Relaxed structures from a DFT study of these cases:
- a 2-atom Al cluster on bare MgO(100)
- a single Al adatom on bare MgO(100)
- a 3-atom Al cluster on bare MgO(100)
- a 4-atom Al cluster on bare MgO(100)
- a 5-atom Al cluster on bare MgO(100)
- a 6-atom Al cluster on bare MgO(100)

They can include metastable forms and reference structures, such as a clean host or a free molecule. Learned potentials proposed many of the starting structures, and made any amorphous part.

A slab (Al3Mg48O48, net moment 1 μB), relaxed in PBEsol with the first 32 atoms held:
99
Lattice="11.8655 0 0 0 11.8655 0 0 0 22.7" pbc="T T F"
O 1.465 1.476 2
O 4.431 1.476 2
O 7.398 1.476 2
O 10.364 1.476 2
Mg 2.948 2.96 2.04
Mg 5.915 2.96 2.04
Mg 8.881 2.96 2.04
Mg 11.847 2.96 2.04
O 1.465 4.443 2
O 4.431 4.443 2
O 7.398 4.443 2
O 10.364 4.443 2
Mg 2.948 5.926 2.04
Mg 5.915 5.926 2.04
Mg 8.881 5.926 2.04
Mg 11.847 5.926 2.04
O 1.465 7.409 2
O 4.431 7.409 2
O 7.398 7.409 2
O 10.364 7.409 2
Mg 2.948 8.892 2.04
Mg 5.915 8.892 2.04
Mg 8.881 8.892 2.04
Mg 11.847 8.892 2.04
O 1.465 10.376 2
O 4.431 10.376 2
O 7.398 10.376 2
O 10.364 10.376 2
Mg 2.948 11.859 2.04
Mg 5.915 11.859 2.04
Mg 8.881 11.859 2.04
Mg 11.847 11.859 2.04
O 8.888 0.004 4.145
Mg 1.468 1.47 4.137
Mg 4.424 1.471 4.128
Mg 7.383 1.461 4.129
Mg 10.372 1.469 4.125
O 2.948 2.957 4.124
O 5.925 2.967 4.145
Mg 4.433 4.446 4.137
Mg 10.37 4.448 4.139
Mg 1.474 4.45 4.131
Mg 7.391 4.451 4.126
O 2.952 5.932 4.123
O 5.926 5.918 4.15
O 11.843 5.922 4.142
Mg 1.471 7.415 4.131
Mg 4.431 7.411 4.133
Mg 7.391 7.413 4.138
Mg 10.372 7.418 4.131
O 2.949 8.893 4.126
O 5.91 8.89 4.125
O 8.879 8.892 4.124
O 11.853 8.896 4.123
Mg 1.466 10.375 4.133
Mg 4.427 10.371 4.128
Mg 7.392 10.369 4.128
Mg 10.367 10.377 4.137
O 2.946 11.854 4.125
O 5.908 11.852 4.12
O 11.839 0.004 4.15
O 8.885 2.964 4.166
O 11.832 2.959 4.163
O 8.88 5.911 4.163
O 7.366 1.444 6.212
O 1.481 1.467 6.242
Mg 8.807 2.886 6.221
Mg 2.961 2.961 6.229
O 4.429 4.44 6.237
O 1.492 4.462 6.231
Mg 2.956 5.93 6.228
O 7.388 7.426 6.242
O 10.383 7.436 6.231
Mg 2.95 8.895 6.23
Mg 5.908 8.895 6.229
Mg 8.882 8.905 6.229
Mg 11.851 8.9 6.228
O 10.361 10.373 6.237
Mg 5.897 11.842 6.223
Mg 2.951 11.852 6.229
O 4.415 1.46 6.251
Mg 5.843 2.911 6.261
Mg 0.106 2.973 6.271
O 10.377 4.456 6.309
Mg 0.035 5.98 6.259
Mg 5.868 5.961 6.286
Mg 8.894 6.05 6.271
O 1.479 7.423 6.255
O 4.423 7.418 6.259
O 1.474 10.367 6.259
O 4.429 10.373 6.258
O 7.381 10.359 6.251
Mg 0.017 11.812 6.286
Mg 8.832 11.787 6.261
O 10.366 1.479 6.364
O 7.401 4.444 6.364
Al 10.255 1.641 8.34
Al 7.562 4.333 8.34
Al 10.209 4.287 8.254

A slab (Al3Mg48O48, net moment 1 μB), relaxed in rev-vdW-DF2 with the first 32 atoms held:
99
Lattice="11.8655 0 0 0 11.8655 0 0 0 22.7" pbc="T T F"
O 1.465 1.476 2
O 4.431 1.476 2
O 7.398 1.476 2
O 10.364 1.476 2
Mg 2.948 2.96 2.04
Mg 5.915 2.96 2.04
Mg 8.881 2.96 2.04
Mg 11.847 2.96 2.04
O 1.465 4.443 2
O 4.431 4.443 2
O 7.398 4.443 2
O 10.364 4.443 2
Mg 2.948 5.926 2.04
Mg 5.915 5.926 2.04
Mg 8.881 5.926 2.04
Mg 11.847 5.926 2.04
O 1.465 7.409 2
O 4.431 7.409 2
O 7.398 7.409 2
O 10.364 7.409 2
Mg 2.948 8.892 2.04
Mg 5.915 8.892 2.04
Mg 8.881 8.892 2.04
Mg 11.847 8.892 2.04
O 1.465 10.376 2
O 4.431 10.376 2
O 7.398 10.376 2
O 10.364 10.376 2
Mg 2.948 11.859 2.04
Mg 5.915 11.859 2.04
Mg 8.881 11.859 2.04
Mg 11.847 11.859 2.04
Mg 4.425 1.471 4.144
Mg 7.384 1.463 4.148
Mg 10.371 1.469 4.138
O 2.948 2.957 4.139
Mg 1.474 4.45 4.148
Mg 7.391 4.45 4.138
O 2.952 5.932 4.139
Mg 1.471 7.415 4.147
Mg 4.431 7.411 4.149
Mg 10.371 7.418 4.148
O 2.949 8.893 4.143
O 5.91 8.89 4.141
O 8.879 8.892 4.139
O 11.853 8.896 4.139
Mg 1.467 10.375 4.149
Mg 4.427 10.371 4.145
Mg 7.392 10.369 4.144
O 2.946 11.855 4.141
O 5.909 11.853 4.137
O 8.889 0.005 4.162
O 11.839 0.005 4.166
Mg 1.469 1.47 4.154
O 5.926 2.968 4.162
O 8.887 2.965 4.189
O 11.83 2.958 4.18
Mg 4.431 4.446 4.153
Mg 10.37 4.448 4.155
O 5.926 5.917 4.165
O 8.879 5.909 4.18
O 11.842 5.92 4.159
Mg 7.391 7.414 4.154
Mg 10.367 10.376 4.153
O 7.371 1.449 6.244
O 1.479 1.467 6.27
O 4.417 1.462 6.28
Mg 5.848 2.914 6.29
Mg 8.816 2.894 6.264
Mg 0.097 2.97 6.299
Mg 2.959 2.961 6.265
O 4.431 4.44 6.264
O 1.488 4.459 6.258
Mg 2.955 5.93 6.265
Mg 0.033 5.977 6.296
Mg 5.869 5.961 6.316
Mg 8.892 6.042 6.299
O 1.477 7.422 6.284
O 4.423 7.417 6.287
O 7.389 7.423 6.27
O 10.381 7.432 6.258
Mg 2.95 8.894 6.267
Mg 5.908 8.895 6.266
Mg 8.882 8.904 6.266
Mg 11.851 8.899 6.265
O 1.473 10.367 6.287
O 4.429 10.373 6.287
O 7.383 10.361 6.28
O 10.362 10.375 6.265
Mg 0.016 11.814 6.316
Mg 5.899 11.843 6.261
Mg 8.835 11.792 6.29
Mg 2.951 11.852 6.266
O 10.368 1.477 6.418
O 7.399 4.447 6.418
O 10.374 4.453 6.355
Al 10.221 4.3 8.332
Al 10.253 1.631 8.425
Al 7.551 4.332 8.425

A slab (Al3Mg48O48, net moment 1 μB), relaxed in PBEsol with the first 32 atoms held:
99
Lattice="11.8655 0 0 0 11.8655 0 0 0 22.7" pbc="T T F"
O 1.465 1.476 2
O 4.431 1.476 2
O 7.398 1.476 2
O 10.364 1.476 2
Mg 2.948 2.96 2.04
Mg 5.915 2.96 2.04
Mg 8.881 2.96 2.04
Mg 11.847 2.96 2.04
O 1.465 4.443 2
O 4.431 4.443 2
O 7.398 4.443 2
O 10.364 4.443 2
Mg 2.948 5.926 2.04
Mg 5.915 5.926 2.04
Mg 8.881 5.926 2.04
Mg 11.847 5.926 2.04
O 1.465 7.409 2
O 4.431 7.409 2
O 7.398 7.409 2
O 10.364 7.409 2
Mg 2.948 8.892 2.04
Mg 5.915 8.892 2.04
Mg 8.881 8.892 2.04
Mg 11.847 8.892 2.04
O 1.465 10.376 2
O 4.431 10.376 2
O 7.398 10.376 2
O 10.364 10.376 2
Mg 2.948 11.859 2.04
Mg 5.915 11.859 2.04
Mg 8.881 11.859 2.04
Mg 11.847 11.859 2.04
Mg 1.47 1.483 4.13
Mg 4.426 1.483 4.13
Mg 7.392 1.484 4.135
Mg 10.37 1.484 4.135
O 2.948 2.962 4.126
O 5.91 2.961 4.124
O 8.881 2.959 4.125
O 11.852 2.961 4.125
Mg 1.467 4.443 4.129
Mg 4.429 4.443 4.129
Mg 7.395 4.443 4.129
Mg 10.367 4.443 4.129
O 2.948 5.923 4.126
O 5.91 5.924 4.124
O 8.881 5.926 4.125
O 11.852 5.924 4.124
Mg 1.47 7.403 4.13
Mg 4.426 7.403 4.13
Mg 7.392 7.401 4.136
Mg 10.37 7.401 4.136
O 2.948 8.889 4.127
O 5.926 8.902 4.15
O 11.836 8.901 4.15
Mg 1.466 10.376 4.136
Mg 4.43 10.376 4.136
Mg 7.399 10.376 4.134
Mg 10.363 10.376 4.134
O 5.926 11.85 4.149
O 11.836 11.85 4.15
O 2.948 11.862 4.127
O 8.881 8.911 4.181
O 8.881 11.84 4.179
O 7.377 1.504 6.233
O 10.385 1.504 6.233
Mg 2.948 2.966 6.227
Mg 5.91 2.974 6.227
Mg 8.881 2.988 6.229
Mg 11.852 2.974 6.228
Mg 2.948 5.919 6.228
Mg 5.909 5.912 6.227
Mg 8.881 5.898 6.229
Mg 11.853 5.912 6.227
O 7.376 7.38 6.233
O 10.386 7.38 6.233
Mg 2.948 8.892 6.229
O 1.471 10.376 6.243
O 4.426 10.376 6.243
Mg 2.948 11.859 6.229
Mg 0.046 0.047 6.254
Mg 5.85 0.047 6.254
Mg 8.881 0.145 6.29
O 1.48 1.49 6.255
O 4.416 1.49 6.255
O 1.466 4.443 6.26
O 4.43 4.443 6.26
O 7.396 4.443 6.256
O 10.365 4.443 6.256
O 1.48 7.395 6.255
O 4.416 7.395 6.255
Mg 8.881 8.739 6.298
Mg 0.046 8.838 6.254
Mg 5.85 8.838 6.254
O 7.376 10.376 6.399
O 10.386 10.376 6.399
Al 7.548 10.374 8.294
Al 10.214 10.374 8.294
Al 8.881 10.202 10.427

A slab (Al3Mg48O48, net moment 1 μB), relaxed in rev-vdW-DF2 with the first 32 atoms held:
99
Lattice="11.8655 0 0 0 11.8655 0 0 0 22.7" pbc="T T F"
O 1.465 1.476 2
O 4.431 1.476 2
O 7.398 1.476 2
O 10.364 1.476 2
Mg 2.948 2.96 2.04
Mg 5.915 2.96 2.04
Mg 8.881 2.96 2.04
Mg 11.847 2.96 2.04
O 1.465 4.443 2
O 4.431 4.443 2
O 7.398 4.443 2
O 10.364 4.443 2
Mg 2.948 5.926 2.04
Mg 5.915 5.926 2.04
Mg 8.881 5.926 2.04
Mg 11.847 5.926 2.04
O 1.465 7.409 2
O 4.431 7.409 2
O 7.398 7.409 2
O 10.364 7.409 2
Mg 2.948 8.892 2.04
Mg 5.915 8.892 2.04
Mg 8.881 8.892 2.04
Mg 11.847 8.892 2.04
O 1.465 10.376 2
O 4.431 10.376 2
O 7.398 10.376 2
O 10.364 10.376 2
Mg 2.948 11.859 2.04
Mg 5.915 11.859 2.04
Mg 8.881 11.859 2.04
Mg 11.847 11.859 2.04
Mg 1.469 1.483 4.147
Mg 4.427 1.483 4.146
O 2.948 2.962 4.143
O 5.91 2.961 4.141
O 8.881 2.96 4.142
O 11.852 2.961 4.141
Mg 1.467 4.443 4.145
Mg 4.429 4.443 4.145
Mg 7.395 4.443 4.145
Mg 10.366 4.443 4.145
O 2.948 5.923 4.143
O 5.91 5.924 4.141
O 8.881 5.926 4.141
O 11.852 5.924 4.141
Mg 1.469 7.403 4.147
Mg 4.427 7.403 4.147
O 2.948 8.889 4.143
Mg 7.398 10.376 4.145
Mg 10.364 10.376 4.145
O 2.948 11.862 4.143
Mg 7.392 1.484 4.153
Mg 10.37 1.484 4.153
Mg 7.392 7.401 4.153
Mg 10.37 7.401 4.153
O 5.926 8.902 4.166
O 8.881 8.912 4.195
O 11.836 8.902 4.166
Mg 1.467 10.376 4.154
Mg 4.43 10.376 4.154
O 5.926 11.849 4.166
O 8.881 11.839 4.196
O 11.836 11.849 4.166
Mg 0.042 0.045 6.29
Mg 5.854 0.045 6.29
Mg 8.881 0.133 6.324
O 1.479 1.49 6.284
O 4.417 1.49 6.284
O 7.378 1.502 6.26
O 10.383 1.502 6.26
Mg 2.948 2.966 6.264
Mg 5.91 2.973 6.264
Mg 8.881 2.985 6.267
Mg 11.852 2.973 6.264
O 1.466 4.443 6.289
O 4.431 4.443 6.289
O 7.397 4.443 6.286
O 10.365 4.443 6.286
Mg 2.948 5.92 6.264
Mg 5.91 5.913 6.264
Mg 8.881 5.902 6.267
Mg 11.852 5.913 6.264
O 1.479 7.396 6.284
O 4.417 7.396 6.284
O 7.378 7.384 6.26
O 10.383 7.384 6.26
Mg 0.042 8.84 6.29
Mg 5.854 8.84 6.29
Mg 8.881 8.753 6.323
Mg 2.948 8.892 6.266
O 1.468 10.376 6.271
O 4.428 10.376 6.271
Mg 2.948 11.859 6.266
O 7.383 10.375 6.445
O 10.378 10.375 6.444
Al 7.538 10.373 8.368
Al 10.225 10.373 8.367
Al 8.881 10.412 10.532

A slab (Al4Mg48O48), relaxed in r2SCAN+rVV10 with the first 32 atoms held:
100
Lattice="11.8655 0 0 0 11.8655 0 0 0 22.7" pbc="T T F"
O 1.465 1.476 2
O 4.431 1.476 2
O 7.398 1.476 2
O 10.364 1.476 2
Mg 2.948 2.96 2.04
Mg 5.915 2.96 2.04
Mg 8.881 2.96 2.04
Mg 11.847 2.96 2.04
O 1.465 4.443 2
O 4.431 4.443 2
O 7.398 4.443 2
O 10.364 4.443 2
Mg 2.948 5.926 2.04
Mg 5.915 5.926 2.04
Mg 8.881 5.926 2.04
Mg 11.847 5.926 2.04
O 1.465 7.409 2
O 4.431 7.409 2
O 7.398 7.409 2
O 10.364 7.409 2
Mg 2.948 8.892 2.04
Mg 5.915 8.892 2.04
Mg 8.881 8.892 2.04
Mg 11.847 8.892 2.04
O 1.465 10.376 2
O 4.431 10.376 2
O 7.398 10.376 2
O 10.364 10.376 2
Mg 2.948 11.859 2.04
Mg 5.915 11.859 2.04
Mg 8.881 11.859 2.04
Mg 11.847 11.859 2.04
Mg 1.479 1.491 4.115
Mg 4.436 1.481 4.119
Mg 7.393 1.481 4.12
Mg 10.35 1.491 4.114
O 11.847 2.943 4.145
O 2.943 2.954 4.129
O 5.915 2.966 4.107
O 8.886 2.954 4.128
Mg 1.47 4.448 4.12
Mg 4.436 4.447 4.116
Mg 7.393 4.447 4.116
Mg 10.359 4.448 4.12
O 2.954 5.926 4.108
O 5.915 5.926 4.11
O 8.875 5.926 4.107
O 11.847 5.926 4.108
Mg 1.47 7.404 4.12
Mg 4.436 7.405 4.115
Mg 7.393 7.405 4.116
Mg 10.359 7.404 4.12
O 2.943 8.898 4.129
O 5.915 8.886 4.107
O 8.886 8.897 4.128
O 11.847 8.909 4.145
Mg 1.479 10.361 4.115
Mg 4.436 10.371 4.12
Mg 7.393 10.371 4.12
Mg 10.35 10.361 4.115
O 2.932 11.859 4.146
O 5.915 11.859 4.108
O 8.897 11.859 4.146
O 11.847 11.859 4.141
Mg 11.847 11.859 6.135
O 4.449 1.49 6.203
O 7.38 1.49 6.202
Mg 2.998 3.009 6.236
Mg 5.915 2.965 6.204
Mg 8.831 3.009 6.237
O 1.478 4.461 6.202
O 4.442 4.453 6.223
O 7.387 4.453 6.223
O 10.351 4.461 6.202
Mg 2.954 5.926 6.204
Mg 5.915 5.926 6.204
Mg 8.875 5.926 6.204
Mg 11.847 5.926 6.203
O 1.478 7.392 6.203
O 4.442 7.399 6.223
O 7.387 7.399 6.223
O 10.351 7.391 6.203
Mg 2.998 8.843 6.236
Mg 8.831 8.843 6.236
Mg 5.915 8.886 6.204
O 4.449 10.362 6.203
O 7.38 10.362 6.202
Mg 5.915 11.859 6.203
O 1.467 1.479 6.282
O 10.361 1.479 6.282
Mg 11.848 3.078 6.266
Mg 11.847 8.774 6.266
O 1.467 10.373 6.283
O 10.361 10.373 6.282
Mg 3.066 11.859 6.267
Mg 8.763 11.859 6.266
Al 1.338 1.35 8.268
Al 10.491 1.35 8.268
Al 1.337 10.504 8.268
Al 10.492 10.504 8.27

A slab (Al4Mg48O48), relaxed in r2SCAN+rVV10 with the first 32 atoms held:
100
Lattice="11.8655 0 0 0 11.8655 0 0 0 22.7" pbc="T T F"
O 1.465 1.476 2
O 4.431 1.476 2
O 7.398 1.476 2
O 10.364 1.476 2
Mg 2.948 2.96 2.04
Mg 5.915 2.96 2.04
Mg 8.881 2.96 2.04
Mg 11.847 2.96 2.04
O 1.465 4.443 2
O 4.431 4.443 2
O 7.398 4.443 2
O 10.364 4.443 2
Mg 2.948 5.926 2.04
Mg 5.915 5.926 2.04
Mg 8.881 5.926 2.04
Mg 11.847 5.926 2.04
O 1.465 7.409 2
O 4.431 7.409 2
O 7.398 7.409 2
O 10.364 7.409 2
Mg 2.948 8.892 2.04
Mg 5.915 8.892 2.04
Mg 8.881 8.892 2.04
Mg 11.847 8.892 2.04
O 1.465 10.376 2
O 4.431 10.376 2
O 7.398 10.376 2
O 10.364 10.376 2
Mg 2.948 11.859 2.04
Mg 5.915 11.859 2.04
Mg 8.881 11.859 2.04
Mg 11.847 11.859 2.04
Mg 1.472 1.484 4.12
Mg 4.435 1.479 4.123
Mg 7.391 1.482 4.114
Mg 10.347 1.494 4.117
O 2.943 2.952 4.128
O 5.913 2.964 4.109
O 8.873 2.968 4.106
O 11.853 2.952 4.128
Mg 1.465 4.443 4.12
Mg 4.437 4.445 4.112
Mg 7.395 4.445 4.114
Mg 10.358 4.45 4.114
O 2.955 5.923 4.108
O 5.917 5.924 4.109
O 8.877 5.927 4.109
O 11.847 5.927 4.11
Mg 1.47 7.4 4.118
Mg 4.441 7.399 4.111
Mg 7.396 7.403 4.112
Mg 10.361 7.406 4.124
O 2.945 8.896 4.125
O 5.918 8.885 4.108
O 8.889 8.898 4.128
Mg 1.469 10.371 4.136
Mg 4.44 10.371 4.118
Mg 7.397 10.375 4.12
Mg 10.356 10.368 4.121
O 5.913 11.859 4.11
O 8.888 11.853 4.128
O 11.85 8.911 4.158
O 2.93 11.856 4.159
O 11.854 11.852 4.176
Mg 8.806 0.042 6.239
Mg 11.746 0.095 6.231
O 4.451 1.487 6.204
O 7.38 1.49 6.221
O 10.322 1.519 6.182
Mg 2.996 3.018 6.22
Mg 5.92 2.963 6.203
Mg 8.863 2.977 6.2
Mg 11.799 3.034 6.239
O 7.396 4.445 6.227
O 1.466 4.45 6.207
O 4.443 4.453 6.222
O 10.35 4.46 6.221
Mg 2.954 5.917 6.201
Mg 5.919 5.921 6.202
Mg 8.877 5.921 6.203
Mg 11.85 5.914 6.205
O 1.492 7.38 6.208
O 4.447 7.393 6.223
O 7.388 7.397 6.222
O 10.353 7.39 6.204
Mg 3.012 8.828 6.198
Mg 8.823 8.845 6.221
Mg 5.923 8.887 6.201
O 4.46 10.348 6.208
O 7.39 10.375 6.207
Mg 5.926 11.856 6.204
O 1.461 1.52 6.322
Mg 0.004 8.764 6.281
O 1.517 10.324 6.333
O 10.321 10.379 6.322
Mg 3.076 11.836 6.281
Al 1.261 10.579 8.246
Al 1.518 1.31 8.259
Al 10.53 10.322 8.259
Al 11.465 0.375 9.712

A slab (Al4Mg48O48), relaxed in PBEsol with the first 32 atoms held:
100
Lattice="11.8655 0 0 0 11.8655 0 0 0 22.7" pbc="T T F"
O 1.465 1.476 2
O 4.431 1.476 2
O 7.398 1.476 2
O 10.364 1.476 2
Mg 2.948 2.96 2.04
Mg 5.915 2.96 2.04
Mg 8.881 2.96 2.04
Mg 11.847 2.96 2.04
O 1.465 4.443 2
O 4.431 4.443 2
O 7.398 4.443 2
O 10.364 4.443 2
Mg 2.948 5.926 2.04
Mg 5.915 5.926 2.04
Mg 8.881 5.926 2.04
Mg 11.847 5.926 2.04
O 1.465 7.409 2
O 4.431 7.409 2
O 7.398 7.409 2
O 10.364 7.409 2
Mg 2.948 8.892 2.04
Mg 5.915 8.892 2.04
Mg 8.881 8.892 2.04
Mg 11.847 8.892 2.04
O 1.465 10.376 2
O 4.431 10.376 2
O 7.398 10.376 2
O 10.364 10.376 2
Mg 2.948 11.859 2.04
Mg 5.915 11.859 2.04
Mg 8.881 11.859 2.04
Mg 11.847 11.859 2.04
Mg 1.479 1.49 4.127
Mg 4.436 1.481 4.135
Mg 7.394 1.481 4.135
Mg 10.35 1.49 4.127
O 2.944 2.955 4.142
O 5.915 2.966 4.121
O 8.885 2.955 4.142
Mg 1.469 4.447 4.135
Mg 4.435 4.447 4.13
Mg 7.394 4.447 4.13
Mg 10.36 4.447 4.136
O 2.954 5.926 4.121
O 5.915 5.926 4.123
O 8.875 5.926 4.121
O 11.847 5.926 4.122
Mg 1.469 7.405 4.135
Mg 4.435 7.405 4.13
Mg 7.394 7.405 4.13
Mg 10.36 7.405 4.136
O 2.944 8.897 4.142
O 5.915 8.886 4.121
O 8.885 8.897 4.142
Mg 1.479 10.362 4.127
Mg 4.436 10.371 4.135
Mg 7.394 10.371 4.135
Mg 10.35 10.362 4.127
O 5.915 11.859 4.122
O 11.847 2.945 4.158
O 11.847 8.907 4.158
O 2.934 11.859 4.158
O 8.895 11.859 4.158
O 11.847 11.859 4.152
O 4.45 1.491 6.235
O 7.379 1.491 6.235
Mg 5.915 2.966 6.228
O 1.479 4.462 6.235
O 10.35 4.462 6.235
Mg 2.955 5.926 6.229
Mg 5.915 5.926 6.229
Mg 8.874 5.926 6.229
Mg 11.847 5.926 6.229
O 1.479 7.39 6.235
O 10.35 7.39 6.235
Mg 5.915 8.886 6.229
O 4.45 10.361 6.235
O 7.379 10.361 6.235
Mg 5.915 11.859 6.229
Mg 11.847 11.859 6.159
O 1.467 1.478 6.302
O 10.362 1.478 6.302
Mg 2.995 3.007 6.267
Mg 8.834 3.007 6.267
Mg 11.847 3.075 6.299
O 4.442 4.454 6.254
O 7.387 4.454 6.254
O 4.442 7.398 6.254
O 7.387 7.398 6.254
Mg 2.995 8.845 6.267
Mg 8.834 8.845 6.267
Mg 11.847 8.777 6.299
O 1.467 10.373 6.302
O 10.362 10.373 6.302
Mg 3.063 11.859 6.298
Mg 8.766 11.859 6.298
Al 1.34 1.351 8.305
Al 10.489 1.352 8.305
Al 1.34 10.5 8.305
Al 10.489 10.501 8.305

A slab (Al4Mg48O48), relaxed in PBEsol with the first 32 atoms held:
100
Lattice="11.8655 0 0 0 11.8655 0 0 0 22.7" pbc="T T F"
O 1.465 1.476 2
O 4.431 1.476 2
O 7.398 1.476 2
O 10.364 1.476 2
Mg 2.948 2.96 2.04
Mg 5.915 2.96 2.04
Mg 8.881 2.96 2.04
Mg 11.847 2.96 2.04
O 1.465 4.443 2
O 4.431 4.443 2
O 7.398 4.443 2
O 10.364 4.443 2
Mg 2.948 5.926 2.04
Mg 5.915 5.926 2.04
Mg 8.881 5.926 2.04
Mg 11.847 5.926 2.04
O 1.465 7.409 2
O 4.431 7.409 2
O 7.398 7.409 2
O 10.364 7.409 2
Mg 2.948 8.892 2.04
Mg 5.915 8.892 2.04
Mg 8.881 8.892 2.04
Mg 11.847 8.892 2.04
O 1.465 10.376 2
O 4.431 10.376 2
O 7.398 10.376 2
O 10.364 10.376 2
Mg 2.948 11.859 2.04
Mg 5.915 11.859 2.04
Mg 8.881 11.859 2.04
Mg 11.847 11.859 2.04
Mg 1.472 1.483 4.133
Mg 4.434 1.478 4.138
Mg 7.392 1.482 4.128
Mg 10.348 1.493 4.133
O 2.943 2.953 4.141
O 5.913 2.964 4.123
O 8.873 2.968 4.119
O 11.853 2.953 4.142
Mg 1.465 4.443 4.135
Mg 4.437 4.445 4.126
Mg 7.396 4.445 4.127
Mg 10.359 4.449 4.128
O 2.955 5.923 4.122
O 5.917 5.924 4.123
O 8.877 5.927 4.123
O 11.847 5.927 4.124
Mg 1.469 7.402 4.133
Mg 4.44 7.4 4.125
Mg 7.396 7.403 4.126
Mg 10.362 7.407 4.139
O 2.945 8.896 4.138
O 5.918 8.886 4.121
O 8.888 8.897 4.141
Mg 1.469 10.372 4.149
Mg 4.439 10.372 4.133
Mg 7.398 10.376 4.135
Mg 10.357 10.368 4.133
O 5.914 11.859 4.124
O 8.888 11.853 4.142
O 11.85 8.909 4.172
O 2.931 11.856 4.172
O 11.854 11.852 4.19
O 4.451 1.489 6.236
O 10.321 1.52 6.213
Mg 2.995 3.016 6.245
Mg 5.92 2.964 6.227
Mg 8.863 2.977 6.225
O 1.466 4.45 6.24
Mg 2.954 5.917 6.226
Mg 5.919 5.922 6.226
Mg 8.876 5.921 6.227
Mg 11.849 5.915 6.23
O 1.492 7.379 6.239
O 10.352 7.389 6.236
Mg 3.01 8.83 6.225
Mg 8.825 8.845 6.246
Mg 5.923 8.886 6.226
O 4.461 10.348 6.239
O 7.39 10.374 6.24
Mg 5.926 11.857 6.229
Mg 8.809 0.041 6.269
Mg 11.748 0.092 6.261
O 1.463 1.521 6.344
O 7.38 1.491 6.252
Mg 11.8 3.032 6.269
O 7.396 4.445 6.257
O 4.444 4.453 6.253
O 10.35 4.461 6.252
O 4.448 7.393 6.253
O 7.387 7.397 6.253
Mg 0.004 8.767 6.312
O 10.32 10.377 6.344
Mg 3.073 11.837 6.312
O 1.515 10.325 6.354
Al 1.514 1.311 8.296
Al 10.529 10.326 8.296
Al 1.265 10.576 8.284
Al 11.465 0.375 9.762

A slab (Al4Mg48O48), relaxed in rev-vdW-DF2 with the first 32 atoms held:
100
Lattice="11.8655 0 0 0 11.8655 0 0 0 22.7" pbc="T T F"
O 1.465 1.476 2
O 4.431 1.476 2
O 7.398 1.476 2
O 10.364 1.476 2
Mg 2.948 2.96 2.04
Mg 5.915 2.96 2.04
Mg 8.881 2.96 2.04
Mg 11.847 2.96 2.04
O 1.465 4.443 2
O 4.431 4.443 2
O 7.398 4.443 2
O 10.364 4.443 2
Mg 2.948 5.926 2.04
Mg 5.915 5.926 2.04
Mg 8.881 5.926 2.04
Mg 11.847 5.926 2.04
O 1.465 7.409 2
O 4.431 7.409 2
O 7.398 7.409 2
O 10.364 7.409 2
Mg 2.948 8.892 2.04
Mg 5.915 8.892 2.04
Mg 8.881 8.892 2.04
Mg 11.847 8.892 2.04
O 1.465 10.376 2
O 4.431 10.376 2
O 7.398 10.376 2
O 10.364 10.376 2
Mg 2.948 11.859 2.04
Mg 5.915 11.859 2.04
Mg 8.881 11.859 2.04
Mg 11.847 11.859 2.04
Mg 1.478 1.489 4.143
Mg 10.351 1.489 4.144
O 5.914 2.965 4.139
Mg 4.435 4.447 4.146
Mg 7.394 4.447 4.146
O 2.954 5.926 4.139
O 5.915 5.926 4.142
O 8.875 5.926 4.139
O 11.847 5.926 4.139
Mg 4.435 7.405 4.146
Mg 7.394 7.405 4.146
O 5.915 8.886 4.139
Mg 1.478 10.362 4.144
Mg 10.351 10.363 4.144
O 5.915 11.859 4.139
Mg 4.436 1.48 4.151
Mg 7.393 1.48 4.152
O 11.847 2.943 4.175
O 2.943 2.955 4.159
O 8.886 2.955 4.159
Mg 1.469 4.447 4.152
Mg 10.36 4.447 4.152
Mg 1.47 7.405 4.152
Mg 10.36 7.405 4.152
O 2.943 8.897 4.159
O 8.886 8.897 4.159
O 11.847 8.908 4.175
Mg 4.436 10.371 4.152
Mg 7.393 10.371 4.152
O 2.932 11.859 4.175
O 8.897 11.859 4.176
O 11.847 11.859 4.178
Mg 11.849 11.858 6.202
O 1.467 1.479 6.348
O 4.446 1.489 6.264
O 7.382 1.489 6.264
Mg 2.993 3.005 6.298
Mg 5.914 2.965 6.266
Mg 8.835 3.005 6.297
Mg 11.848 3.066 6.327
O 1.478 4.458 6.264
O 4.442 4.453 6.285
O 7.388 4.453 6.285
O 10.351 4.459 6.265
Mg 2.954 5.926 6.266
Mg 5.915 5.926 6.267
Mg 8.875 5.926 6.266
Mg 11.847 5.926 6.266
O 1.477 7.393 6.264
O 4.441 7.399 6.285
O 7.388 7.399 6.285
O 10.351 7.394 6.264
Mg 2.993 8.847 6.3
Mg 8.835 8.847 6.298
Mg 11.847 8.787 6.325
Mg 5.914 8.886 6.266
O 1.468 10.372 6.347
O 4.447 10.363 6.264
O 7.382 10.362 6.264
O 10.362 10.373 6.348
Mg 3.054 11.859 6.325
Mg 5.914 11.859 6.266
Mg 8.774 11.858 6.327
O 10.361 1.48 6.35
Al 1.348 1.356 8.387
Al 10.485 1.355 8.382
Al 1.349 10.492 8.386
Al 10.485 10.492 8.387
